Relaxed structures: I4/mcm Hf2Ge(112) on Pnma LaGaO3(110)

1 cell of Hf2Ge(112) on 1 of LaGaO3(110), with [11-1] along [001]; the film is strained by +3.2% and +2.3% in the plane and −1.2% along its normal. The learned potential PET-MAD placed the film on the substrate, for up to three pairs of terminations. DFT then relaxed up to 6 Å on each side of the interface, with the rest of the substrate held and the rest of the film rigid, and the same atoms of each slab alone.

The interface (18 Ga, 12 Ge, 24 Hf, 18 La and 54 O atoms), relaxed in r2SCAN+rVV10:
126
Lattice="5.5103 0 0 0 9.5152 0 0 0 48" pbc="T T F"
O 2.406 6.041 7.117
La 0.14 6.249 7.249
O 4.608 8.413 7.192
O 4.757 4.139 7.38
Ga 3.097 4.709 8.172
Ga 5.481 9.45 8.369
O 1.237 1.104 9.012
La 2.917 7.907 9.198
O 4.123 5.893 9.269
La 0.02 3.222 9.419
O 3.028 3.272 9.387
O 0.554 7.936 9.387
O 4.084 0.525 9.469
O 1.294 5.295 9.477
Ga 2.732 1.595 10.321
Ga 0.038 6.351 10.515
O 4.102 7.419 11.328
O 2.372 0.034 11.538
La 5.49 0.003 11.545
O 1.475 2.617 11.489
O 4.228 2.115 11.605
O 5.122 4.748 11.569
La 2.717 4.785 11.579
O 1.328 6.92 11.836
Ga 0 3.183 12.67
Ga 2.755 7.941 12.67
O 4.277 8.883 13.506
La 2.784 1.526 13.692
O 1.233 4.294 13.745
O 0.382 1.625 13.832
O 3.988 3.656 13.837
O 3.137 6.325 13.751
La 0.028 6.424 13.891
O 1.522 8.583 14.077
Ga 0 0.01 14.912
Ga 2.755 4.767 14.912
O 3.988 0.952 15.748
La 5.482 3.11 15.934
O 1.522 5.878 15.988
O 5.129 7.91 15.993
O 2.374 3.209 16.074
O 4.277 5.24 16.079
La 2.727 8.009 16.133
O 1.233 0.652 16.319
Ga 2.755 1.594 17.155
Ga 0 6.352 17.155
O 4.277 2.536 17.99
La 2.784 4.695 18.176
O 1.233 7.463 18.23
O 3.137 9.494 18.235
O 0.382 4.794 18.316
O 3.988 6.825 18.322
La 0.028 0.078 18.375
O 1.522 2.236 18.561
Ga 0 3.178 19.397
Ga 2.755 7.936 19.397
O 3.988 4.12 20.233
La 5.482 6.279 20.418
O 5.129 1.563 20.477
O 1.522 9.047 20.472
La 2.727 1.662 20.617
O 2.374 6.378 20.558
O 4.277 8.409 20.564
O 1.233 3.821 20.803
Ga 2.754 4.753 21.622
Ga 5.498 9.513 21.588
O 4.23 5.628 22.563
O 0.357 7.915 22.643
O 1.187 1.1 22.7
O 3.188 3.097 22.745
La 2.747 7.853 22.795
O 3.966 0.518 22.859
La 0.06 3.273 22.876
O 1.466 5.351 22.963
Ga 0.035 6.345 23.822
Ga 2.647 1.601 23.9
O 4.149 7.28 24.728
La 5.421 9.353 24.736
O 1.575 2.859 24.821
O 2.311 0.119 25.005
La 2.796 4.999 25.053
O 1.31 7.005 25.051
O 5.204 4.662 25.222
O 4.547 1.812 25.82
Ga 0.404 3.124 26.347
Ga 2.23 0.224 26.919
La 5.415 6.676 26.96
O 3.165 5.99 27.104
O 0.372 9.151 27.151
Hf 4.516 1.165 27.852
O 0.805 5.137 28.66
Hf 2.674 5.815 28.992
Hf 1.082 2.897 29.28
Ge 3.774 3.399 29.381
Ge 4.006 8.269 29.499
Hf 1.287 9.253 29.588
Hf 5.441 5.864 30.4
Hf 3.902 1.123 31.09
Ge 5.356 3.486 31.757
Hf 2.559 7.382 31.802
Ge 5.305 8.288 31.796
Hf 2.625 4.393 31.887
Hf 1.284 1.13 32.492
Hf 5.22 5.893 33.418
Hf 3.915 2.608 34.085
Ge 1.158 3.502 34.081
Ge 1.156 8.275 34.083
Hf 3.908 9.17 34.076
Hf 2.606 5.888 34.765
Hf 1.042 1.131 35.659
Ge 2.478 3.522 36.333
Hf 5.225 4.413 36.314
Hf 5.229 7.361 36.32
Ge 2.481 8.255 36.331
Hf 3.941 1.133 37.039
Hf 2.362 5.89 37.943
Hf 1.069 2.619 38.59
Ge 3.85 3.52 38.61
Ge 3.848 8.257 38.61
Hf 1.064 9.156 38.583
Hf 5.261 5.89 39.414
Hf 3.906 1.135 40.104
Hf 2.281 4.393 40.706
Hf 2.284 7.375 40.704
Ge 5.05 3.521 40.899
Ge 5.052 8.256 40.895

The strained slab of I4/mcm Hf2Ge(112) alone (12 Ge and 24 Hf atoms), relaxed in r2SCAN+rVV10:
36
Lattice="5.5103 0 0 0 9.5152 0 0 0 25.92" pbc="T T F"
Hf 4.127 1.1 6.596
Hf 2.579 5.858 7.497
Ge 3.968 3.527 7.671
Ge 3.968 8.188 7.671
Hf 1.271 2.564 8.012
Hf 1.27 9.151 8.011
Hf 5.418 5.858 8.738
Hf 3.877 1.1 9.471
Ge 5.324 3.469 10.2
Hf 2.581 4.377 10.16
Hf 2.58 7.339 10.161
Ge 5.324 8.247 10.2
Hf 1.288 1.1 10.898
Hf 5.267 5.858 11.809
Hf 3.935 2.578 12.479
Ge 1.178 3.471 12.474
Ge 1.176 8.245 12.476
Hf 3.928 9.139 12.469
Hf 2.626 5.858 13.158
Hf 1.062 1.101 14.052
Ge 2.498 3.492 14.726
Hf 5.244 4.383 14.707
Hf 5.249 7.331 14.713
Ge 2.5 8.225 14.724
Hf 3.961 1.103 15.432
Hf 2.382 5.86 16.336
Hf 1.089 2.589 16.983
Ge 3.869 3.49 17.003
Ge 3.868 8.227 17.004
Hf 1.084 9.125 16.977
Hf 5.28 5.86 17.807
Hf 3.926 1.105 18.497
Hf 2.3 4.363 19.099
Hf 2.304 7.344 19.097
Ge 5.07 3.491 19.292
Ge 5.072 8.226 19.289

The interface (18 Ga, 12 Ge, 24 Hf, 18 La and 54 O atoms), relaxed in r2SCAN+rVV10:
126
Lattice="5.5103 0 0 0 9.5152 0 0 0 48" pbc="T T F"
O 5.102 1.419 7.067
La 2.829 1.563 7.167
O 1.742 3.719 7.195
O 1.872 9.005 7.281
Ga 0.242 0.059 8.131
Ga 2.757 4.683 8.315
O 4.142 5.788 8.743
La 0.157 3.271 9.2
La 2.728 7.884 9.18
O 3.957 0.415 9.278
O 1.26 1.199 9.301
O 3.316 3.125 9.261
O 0.288 8.027 9.297
O 1.483 5.425 9.495
Ga 5.452 6.349 10.249
Ga 2.823 1.587 10.397
O 4.006 7.24 11.213
O 5.127 4.717 11.347
La 5.478 9.436 11.37
O 2.393 0.014 11.514
O 1.574 2.729 11.451
O 4.303 2.026 11.569
La 2.724 4.856 11.616
O 1.244 6.99 11.711
Ga 0 3.183 12.581
Ga 2.755 7.941 12.581
O 4.277 8.883 13.417
La 2.784 1.526 13.602
O 0.382 1.625 13.742
O 3.988 3.656 13.748
O 1.233 4.294 13.656
O 3.137 6.325 13.661
La 0.028 6.424 13.801
O 1.522 8.583 13.987
Ga 0 0.01 14.823
Ga 2.755 4.767 14.823
O 3.988 0.952 15.659
La 5.482 3.11 15.845
O 1.522 5.878 15.898
O 5.129 7.91 15.903
O 2.374 3.209 15.985
O 4.277 5.24 15.99
La 2.727 8.009 16.044
O 1.233 0.652 16.23
Ga 2.755 1.594 17.065
Ga 0 6.352 17.065
O 4.277 2.536 17.901
La 2.784 4.695 18.087
O 1.233 7.463 18.14
O 3.137 9.494 18.146
O 0.382 4.794 18.227
O 3.988 6.825 18.232
La 0.028 0.078 18.286
O 1.522 2.236 18.472
Ga 0 3.178 19.307
Ga 2.755 7.936 19.307
O 3.988 4.12 20.143
La 5.482 6.279 20.329
O 5.129 1.563 20.388
O 1.522 9.047 20.383
La 2.727 1.662 20.528
O 2.374 6.378 20.469
O 4.277 8.409 20.474
O 1.233 3.821 20.714
Ga 2.739 4.759 21.599
Ga 0.007 9.511 21.559
O 4.312 5.676 22.273
O 1.209 1.137 22.635
O 3.092 3.08 22.584
La 2.81 7.84 22.561
O 3.977 0.441 22.698
La 5.489 3.196 22.695
O 0.422 7.915 22.743
O 1.639 5.518 23.141
Ga 5.435 6.225 23.717
Ga 2.766 1.582 23.776
O 5.023 4.628 24.645
O 4.053 7.211 24.584
La 5.444 9.248 24.838
O 4.433 1.939 24.865
O 2.239 0.239 24.997
O 1.676 2.997 25.165
La 2.8 5.258 25.477
Ga 5.453 3.201 25.812
O 1.092 6.746 26.228
La 2.71 1.627 26.896
O 4.207 3.739 27.049
O 4.478 9.393 26.986
Ga 3.893 7.675 27.514
O 0.352 1.918 27.716
Hf 1.037 6.702 28.196
Hf 5.088 3.475 28.921
Hf 5.209 0.348 28.95
Ge 2.223 4.355 29.001
Ge 2.273 8.988 29.137
Hf 3.847 6.612 29.864
Hf 2.369 1.92 30.652
Ge 3.722 4.286 31.327
Hf 0.927 5.192 31.328
Ge 3.756 9.019 31.332
Hf 0.994 8.12 31.416
Hf 5.217 1.896 31.958
Hf 3.625 6.654 32.924
Hf 2.307 0.426 33.592
Hf 2.314 3.38 33.601
Ge 5.068 4.273 33.596
Ge 5.065 9.047 33.599
Hf 1.005 6.66 34.281
Hf 4.951 1.903 35.175
Ge 0.89 4.289 35.861
Hf 3.642 5.184 35.854
Hf 3.649 8.138 35.863
Ge 0.892 9.031 35.858
Hf 2.329 1.904 36.502
Hf 0.78 6.662 37.514
Hf 5.002 0.429 38.11
Hf 5.003 3.377 38.112
Ge 2.27 4.289 38.119
Ge 2.268 9.032 38.119
Hf 3.671 6.661 38.997
Hf 2.006 1.905 39.578
Hf 0.725 5.04 40.281
Hf 0.727 8.273 40.281
Ge 3.522 4.266 40.498
Ge 3.519 9.052 40.493
Hf 4.824 1.903 40.825

The strained slab of I4/mcm Hf2Ge(112) alone (12 Ge and 24 Hf atoms), relaxed in r2SCAN+rVV10:
36
Lattice="5.5103 0 0 0 9.5152 0 0 0 25.6" pbc="T T F"
Hf 1.201 6.644 6.733
Ge 2.549 4.263 6.926
Ge 2.548 9.025 6.924
Hf 5.311 0.274 7.248
Hf 5.312 3.496 7.25
Hf 4.022 6.644 7.908
Hf 2.48 1.886 8.54
Ge 3.837 4.271 9.423
Hf 1.095 5.166 9.399
Hf 1.095 8.121 9.4
Ge 3.837 9.017 9.423
Hf 5.346 1.886 10.007
Hf 3.793 6.644 11.019
Hf 2.462 0.41 11.665
Hf 2.469 3.364 11.674
Ge 5.223 4.258 11.669
Ge 5.22 9.031 11.672
Hf 1.16 6.644 12.354
Hf 5.106 1.887 13.248
Ge 1.045 4.273 13.934
Hf 3.797 5.168 13.927
Hf 3.804 8.122 13.936
Ge 1.047 9.015 13.931
Hf 2.484 1.888 14.575
Hf 0.934 6.646 15.587
Hf 5.157 0.413 16.183
Hf 5.158 3.361 16.185
Ge 2.425 4.273 16.192
Ge 2.423 9.016 16.192
Hf 3.825 6.645 17.07
Hf 2.16 1.889 17.651
Hf 0.88 5.024 18.354
Hf 0.881 8.257 18.354
Ge 3.677 4.25 18.571
Ge 3.674 9.036 18.566
Hf 4.979 1.887 18.898

The interface (18 Ga, 12 Ge, 24 Hf, 18 La and 54 O atoms), relaxed in r2SCAN+rVV10:
126
Lattice="5.5103 0 0 0 9.5152 0 0 0 48" pbc="T T F"
O 5.102 1.419 7.276
La 2.829 1.563 7.376
O 1.742 3.719 7.403
O 1.872 9.005 7.49
Ga 0.242 0.059 8.34
Ga 2.757 4.683 8.524
O 4.142 5.788 8.951
La 0.157 3.271 9.408
La 2.728 7.884 9.388
O 3.957 0.415 9.486
O 1.26 1.199 9.509
O 3.316 3.125 9.469
O 0.288 8.027 9.505
O 1.483 5.425 9.704
Ga 5.452 6.349 10.457
Ga 2.823 1.587 10.606
O 4.006 7.24 11.421
O 5.127 4.717 11.556
La 5.478 9.436 11.578
O 2.393 0.014 11.722
O 1.574 2.729 11.66
O 4.303 2.026 11.777
La 2.724 4.856 11.825
O 1.244 6.99 11.919
Ga 0 3.183 12.789
Ga 2.755 7.941 12.789
O 4.277 8.883 13.625
La 2.784 1.526 13.811
O 1.233 4.294 13.864
O 3.137 6.325 13.87
O 0.382 1.625 13.951
O 3.988 3.656 13.956
La 0.028 6.424 14.01
O 1.522 8.583 14.196
Ga 0 0.01 15.031
Ga 2.755 4.767 15.031
O 3.988 0.952 15.867
La 5.482 3.11 16.053
O 1.522 5.878 16.107
O 5.129 7.91 16.112
O 2.374 3.209 16.193
O 4.277 5.24 16.198
La 2.727 8.009 16.252
O 1.233 0.652 16.438
Ga 2.755 1.594 17.274
Ga 0 6.352 17.274
O 4.277 2.536 18.109
La 2.784 4.695 18.295
O 1.233 7.463 18.349
O 0.382 4.794 18.435
O 3.988 6.825 18.441
O 3.137 9.494 18.354
La 0.028 0.078 18.494
O 1.522 2.236 18.68
Ga 0 3.178 19.516
Ga 2.755 7.936 19.516
O 3.988 4.12 20.352
La 5.482 6.279 20.538
O 5.129 1.563 20.596
O 1.522 9.047 20.591
La 2.727 1.662 20.736
O 2.374 6.378 20.677
O 4.277 8.409 20.683
O 1.233 3.821 20.922
Ga 2.746 4.786 21.743
Ga 5.509 9.501 21.758
O 4.247 5.716 22.625
O 3.962 0.468 22.849
O 1.201 1.132 22.816
O 3.09 3.155 22.812
La 5.5 3.219 22.895
La 2.801 7.872 22.881
O 0.385 7.957 23.008
O 1.51 5.449 23.164
Ga 2.739 1.565 23.922
Ga 0.002 6.291 24.097
O 5.113 4.578 24.941
O 4.301 2.002 25.015
O 4.028 7.191 24.955
O 2.364 0.052 25.069
O 1.605 2.804 25.124
La 2.749 4.85 25.111
La 0.005 9.33 25.066
O 1.169 6.801 25.637
Ga 5.452 3.102 26.071
La 2.798 1.395 26.977
O 0.403 1.45 27.033
Ga 3.872 6.902 26.955
O 5.033 8.416 27.368
O 4.25 3.445 27.506
Hf 1.143 6.977 27.666
Hf 5.507 2.165 28.911
Hf 4.157 5.12 29.048
Ge 1.401 4.545 29.07
Hf 4.263 8.398 29.39
Ge 1.544 9.271 29.397
Hf 2.854 2.138 30.284
Hf 1.328 6.877 30.908
Hf 0.034 0.656 31.647
Hf 0.009 3.657 31.606
Ge 2.784 4.565 31.574
Ge 2.763 9.234 31.632
Hf 4.227 6.876 32.317
Hf 2.667 2.15 33.241
Ge 4.111 4.523 33.902
Hf 1.353 5.418 33.895
Hf 1.36 8.372 33.904
Ge 4.113 9.265 33.9
Hf 0.051 2.136 34.584
Hf 3.997 6.895 35.478
Hf 2.67 0.661 36.133
Hf 2.674 3.609 36.139
Ge 5.436 4.503 36.15
Ge 5.433 9.286 36.152
Hf 1.386 6.897 36.858
Hf 5.317 2.139 37.762
Ge 1.293 4.505 38.429
Hf 4.019 5.404 38.402
Hf 4.024 8.383 38.408
Ge 1.294 9.284 38.428
Hf 2.705 2.139 39.233
Hf 1.351 6.899 39.923
Hf 5.236 0.642 40.525
Hf 5.239 3.623 40.523
Ge 2.497 4.505 40.714
Ge 2.495 9.285 40.718
